Relaxed structures: amorphous In75Sn13Ga12 oxide

A learned potential made each cell by melting and quenching, and DFT then relaxed it at 0 K.

A cell of the glass, with its volume free (Ga5In29O61Sn5), relaxed in r2SCAN+rVV10:
100
Lattice="10.9585 0 0 0 10.9585 0 0 0 10.9585" pbc="T T T"
O 2.771 5.698 0.047
O 0.374 4.115 0.256
In 2.744 7.9 0.28
O 5.469 1.14 0.49
O 4.071 3.474 0.486
O 4.31 9.401 0.477
O 1.586 9.788 0.498
O 8.636 5.302 0.604
In 10.682 9.009 0.905
In 7.477 7.245 0.98
Sn 2.215 4.074 1.1
In 9.503 3.612 1.483
In 2.493 0.342 1.592
In 5.242 4.798 1.638
In 8.281 0.258 1.663
O 0.25 7.027 1.693
O 9.889 1.665 1.916
O 7.137 9.213 2.031
Ga 5.312 1.399 2.266
O 1.898 2.407 2.329
O 3.129 7.956 2.334
O 5.841 6.747 2.419
In 5.063 8.894 2.353
O 9.756 9.982 2.487
O 3.254 4.884 2.675
O 7.007 4.339 2.763
O 4.202 10.956 2.785
O 6.992 1.227 2.911
O 8.586 6.872 3.002
O 4.849 2.809 3.321
O 10.227 4.435 3.282
O 1.481 10.78 3.434
Sn 10.64 6.379 3.529
In 10.905 1.35 3.715
In 3.466 6.756 3.946
In 8.501 8.89 3.861
Sn 6.968 6.006 4.042
In 2.903 3.169 4.08
In 6.864 2.873 4.308
O 1.522 6.142 4.414
O 4.842 8.597 4.402
O 10.435 8.161 4.476
O 8.816 1.997 4.661
Ga 0.678 9.514 4.673
In 3.437 10.513 4.671
O 5.084 5.667 4.904
O 0.697 2.789 5.139
O 7.482 10.159 5.184
O 10.602 10.89 5.341
O 7.843 4.746 5.369
O 7.456 7.512 5.357
O 2.283 8.949 5.374
O 3.137 1.504 5.51
In 9.711 3.688 5.486
Ga 6.118 8.973 5.78
O 2.899 4.309 5.863
O 10.371 5.65 5.874
O 5.734 3.015 6.121
In 8.844 0.556 6.216
Ga 1.311 5.559 6.197
O 4.76 10.369 6.318
Ga 4.724 4.603 6.434
In 4.843 1.344 6.945
In 8.627 6.372 6.91
In 1.871 2.531 6.961
O 1.846 7.027 7.233
O 5.361 8.005 7.164
In 3.409 8.663 7.286
O 9.081 2.583 7.388
O 9.435 8.131 7.688
O 1.161 4.436 7.852
O 8.041 10.858 7.948
O 1.913 9.869 8.041
O 4.366 5.296 8.078
O 3.599 2.481 8.205
O 7.131 5.739 8.18
In 0.433 8.395 8.227
O 0.653 1.714 8.445
O 5.496 0.688 8.878
In 10.473 3.372 8.885
In 2.509 5.81 8.924
In 5.552 6.889 8.948
O 9.559 5.273 8.981
In 7.721 1.567 9.119
O 3.632 7.705 9.294
In 8.578 9.276 9.269
O 6.337 3.137 9.483
In 1.324 0.142 9.588
O 10.555 9.903 9.732
Sn 7.666 4.661 9.805
O 0.987 7.274 9.898
O 6.736 8.393 9.927
Sn 4.506 2.186 9.976
O 8.868 2.933 10.307
In 5.809 10.216 10.381
O 7.859 10.938 10.617
O 2.727 1.258 10.668
O 6.18 5.755 10.825
In 10.471 6.13 10.781
O 9.18 7.908 10.906

A cell of the glass, with its volume free (Ga4In30O61Sn5), relaxed in r2SCAN+rVV10:
100
Lattice="10.976 0 0 0 10.976 0 0 0 10.976" pbc="T T T"
O 5.218 3.331 0.004
In 3.39 7.257 0.008
O 7.145 9.061 0.051
In 1.568 9.874 0.148
O 8.038 3.319 0.487
In 10.615 7.428 0.645
O 0.478 2.41 0.693
O 10.536 9.706 0.652
Sn 4.178 1.722 0.82
O 5.259 10.953 1.017
O 10.41 5.335 1.248
O 1.638 7.903 1.203
O 7.384 6.075 1.295
In 1.31 4.274 1.373
O 2.655 0.153 1.482
O 8.963 0.6 1.527
In 6.32 4.302 1.644
O 2.954 2.908 1.941
O 4.198 7.78 2.011
In 9.281 2.603 2.117
O 5.533 2.302 2.355
O 9.658 7.928 2.399
In 4.147 9.792 2.423
In 1.425 1.427 2.586
Sn 9.563 9.956 2.695
O 1.907 5.333 3.007
In 8.717 6.148 3.001
O 8.021 4.167 3.077
In 2.432 7.387 3.101
O 7.54 9.936 3.168
In 6.591 0.782 3.3
O 0.092 2.977 3.306
O 5.146 4.968 3.336
O 0.032 0.122 3.495
O 8.465 1.676 3.946
In 4.151 3.158 3.862
O 2.54 9.405 3.851
O 7.17 7.189 4.181
O 4.914 10.631 4.203
O 2.765 1.54 4.315
O 10.174 5.604 4.548
Ga 5.68 6.153 4.671
Ga 7.559 8.912 4.727
Sn 1.117 4.845 4.812
O 9.418 9.034 4.771
O 1.558 6.995 4.928
In 10.452 1.599 4.994
O 5.858 2.081 4.999
In 7.526 3.343 4.95
O 3.011 4.162 5.341
Sn 3.036 10.71 5.28
In 10.445 7.432 5.547
O 6.654 5.004 5.753
O 4.621 7.115 5.864
O 0.54 3.216 5.99
O 6.682 9.63 6.177
O 1.379 0.517 6.282
O 9.563 0.402 6.435
O 9.013 3.059 6.362
In 5.936 0.599 6.544
In 2.475 2.546 6.587
In 2.52 7.366 6.74
O 3.899 0.948 6.884
O 0.86 5.67 6.905
O 3.366 9.336 6.909
O 9.08 6.457 7.103
O 0.451 8.424 7.118
In 10.067 4.529 7.298
In 5.385 8.463 7.348
Ga 8.889 1.628 7.606
In 0.059 10.43 7.558
In 6.987 5.478 7.679
O 7.098 1.689 7.757
O 5.609 4.03 8.333
O 2.368 3.462 8.507
O 3.255 6.539 8.554
O 6.607 7.307 8.579
In 9.759 7.779 8.569
O 5.423 10.209 8.651
In 3.369 10.742 8.702
O 8.264 4.242 8.778
O 9.435 9.762 8.824
In 1.424 5.563 8.976
O 9.969 1.544 9.111
O 1.289 0.018 9.239
O 10.879 4.18 9.298
In 4.099 4.533 9.544
In 6.833 2.768 9.585
In 1.028 2.193 9.653
O 0.479 7.29 9.716
O 3.373 1.471 10.01
O 8.851 6.817 10.233
O 3.315 9.199 10.227
O 7.242 0.848 10.277
Ga 6.11 10.405 10.386
In 9.165 0.029 10.485
In 9.272 4.723 10.562
O 5.155 6.156 10.7
Sn 6.88 7.175 10.669
O 2.493 5.221 10.848

A cell of the glass, with its volume free (Ga5In29O61Sn5), relaxed in r2SCAN+rVV10:
100
Lattice="10.9578 0 0 0 10.9578 0 0 0 10.9578" pbc="T T T"
In 8.092 0.772 0.029
O 7.537 7.618 0.348
In 3.103 8.532 0.44
In 5.291 2.853 0.669
O 10.418 7.395 0.695
Ga 0.828 6.177 0.915
O 4.764 7.38 0.862
O 6.761 10.251 1.026
O 4.41 4.616 1.221
In 10.939 9.495 1.163
In 2.701 0.931 1.558
O 1.565 2.697 1.552
O 3.815 10.113 1.786
O 9.037 1.284 2.011
In 7.731 8.616 2.125
O 6.342 1.964 2.198
O 1.611 8.317 2.179
O 1.09 0.009 2.437
O 1.299 5.401 2.493
In 4.968 6.339 2.627
In 5.564 0.126 2.75
Sn 8.072 2.887 2.779
O 9.889 3.714 2.789
O 9.602 9.274 2.844
In 0.058 1.86 2.914
In 2.835 3.877 2.892
O 3.767 1.902 3.179
O 6.636 7.305 3.357
O 6.955 4.423 3.461
Sn 2.756 9.396 3.465
O 9.611 6.411 3.817
O 6.958 9.935 3.799
O 3.972 7.868 3.929
O 3.998 5.167 3.964
Sn 10.952 4.905 4.086
In 10.884 8.06 4.237
O 1.3 3.312 4.254
O 4.172 10.522 4.392
In 8.792 10.737 4.387
O 7.99 2.107 4.607
In 7.775 6.111 4.648
O 10.459 0.983 4.753
O 1.528 9.272 4.984
Ga 3.893 1.436 5.111
O 1.013 6.412 5.061
In 5.664 8.732 5.092
In 6.283 3.302 5.271
In 3.047 6.288 5.454
O 5.718 1.218 5.57
O 9.931 9.302 5.601
O 4.277 3.294 5.723
O 10.219 3.977 5.83
O 7.422 7.787 5.989
O 2.317 1.352 6.09
O 7.039 5.014 6.241
In 0.757 10.804 6.205
In 9.178 2.167 6.343
O 4.697 7.173 6.403
O 8.129 0.091 6.53
In 1.148 3.102 6.451
O 2.479 4.77 6.909
O 5.515 9.753 7.009
In 8.654 9.128 7.235
Sn 6.339 0.623 7.433
O 10.832 1.436 7.397
O 7.376 2.526 7.523
In 6.467 6.542 7.565
In 4.146 3.616 7.747
O 2.27 10.051 7.811
O 2.278 7.428 7.871
In 4 8.619 7.875
O 10.501 9.952 8.147
O 4.682 1.603 8.257
O 0.575 3.768 8.492
In 1.492 5.652 8.646
O 7.844 7.887 8.667
Sn 0.957 8.691 8.738
O 5.706 4.69 8.789
O 10.762 7.032 8.782
Ga 7.224 3.624 9.011
O 5.223 7.321 9.12
In 3.238 0.434 9.193
Ga 10.621 0.659 9.23
O 7.084 10.799 9.21
O 8.576 4.898 9.356
O 3.136 4.305 9.505
Ga 10.046 3.825 9.609
O 1.378 1.186 9.828
O 9.499 2.089 9.793
O 4.228 9.64 9.847
In 9.08 6.916 10.096
In 6.334 8.978 10.154
In 4.367 5.838 10.374
In 1.73 3.128 10.479
O 1.448 9.435 10.515
O 7.022 2.683 10.592
O 2.262 6.61 10.663
O 9.829 10.563 10.69
O 0.228 4.672 10.836
O 3.716 1.749 10.917

A cell of the glass, with its volume free (Ga4In30O61Sn5), relaxed in r2SCAN+rVV10:
100
Lattice="10.9166 0 0 0 10.9166 0 0 0 10.9166" pbc="T T T"
In 2.968 5.422 0.19
O 4.435 2.858 0.342
O 1.732 3.741 0.298
O 7.631 10.345 0.28
O 6.924 2.162 0.529
In 3.624 9.079 0.613
O 10.113 7.009 0.76
O 7.173 7.35 0.992
In 0.611 10.646 1.234
O 3.938 0.243 1.285
In 2.683 2.125 1.274
O 1.373 8.662 1.333
In 8.522 8.79 1.451
Sn 7.896 0.818 1.739
O 7.452 4.769 1.655
O 4.52 5.244 1.699
In 5.714 3.455 1.968
In 9.398 4.124 2.079
O 1.978 6.087 2.127
O 4.685 8.642 2.335
O 9.76 10.898 2.328
In 5.771 6.83 2.448
Sn 0.413 7.279 2.619
O 1.646 0.858 2.751
O 6.215 1.475 2.911
O 8.735 2.249 2.942
O 0.238 3.337 2.854
O 7.345 10.078 3.019
In 5.118 10.547 3.006
O 3.436 3.143 3.054
Ga 3.189 5.018 3.186
O 9.599 8.314 3.2
O 10.116 5.713 3.389
In 10.723 1.432 3.604
O 6.12 3.933 4.132
O 4.416 6.176 4.121
O 7.022 7.35 4.133
O 1.09 8.08 4.408
In 2.751 1.894 4.581
In 7.435 2.368 4.596
In 8.753 9.893 4.552
O 4.104 0.344 4.698
In 8.912 6.746 4.729
In 0.237 4.284 4.776
O 2.122 5.089 4.776
In 2.748 7.08 5.103
O 10.53 10.823 5.193
O 0.848 2.276 5.393
O 4.26 8.521 5.361
O 9.204 3.237 5.519
Ga 5.2 3.815 5.724
In 5.717 7.039 5.72
O 7.993 0.632 5.829
O 9.388 8.411 6
O 3.67 2.915 6.173
O 10.288 5.592 6.198
Ga 4.022 10.135 6.167
In 0.539 9.105 6.314
In 10.103 1.55 6.64
O 6.547 2.766 6.589
O 7.706 6.361 6.603
O 5.164 5.306 6.741
O 2.309 10.151 6.921
O 1.891 7.198 7.04
Ga 6.665 0.985 7.158
In 8.571 4.476 7.22
O 5.508 10.492 7.194
O 5.021 7.692 7.839
In 0.567 5.747 7.944
Sn 8.782 7.644 7.873
In 3.126 3.347 8.135
O 10.792 0.303 8.164
O 8.071 9.543 8.184
O 9.314 2.812 8.278
O 1.064 3.702 8.253
O 10.667 8.268 8.37
In 5.657 5.814 8.729
O 9.493 5.901 8.745
In 3.105 7.588 8.699
In 1.93 0.15 8.822
O 3.538 1.469 8.84
In 6.162 9.132 8.894
O 7.019 1.194 8.98
O 3.769 5.035 9.11
O 7.173 4.463 9.245
O 7.254 7.246 9.253
In 9.113 10.756 9.508
O 1.464 6.434 9.765
O 2.077 9.183 9.761
Sn 8.049 2.774 9.907
O 4.766 10.017 9.983
In 0.218 2.915 10.077
Sn 0.414 8.031 10.346
In 5.094 1.104 10.379
O 4.034 7.24 10.565
O 1.342 1.057 10.708
O 9.492 1.525 10.698
In 8.243 5.923 10.767
O 9.463 4.094 10.863
O 10.16 9.563 10.861
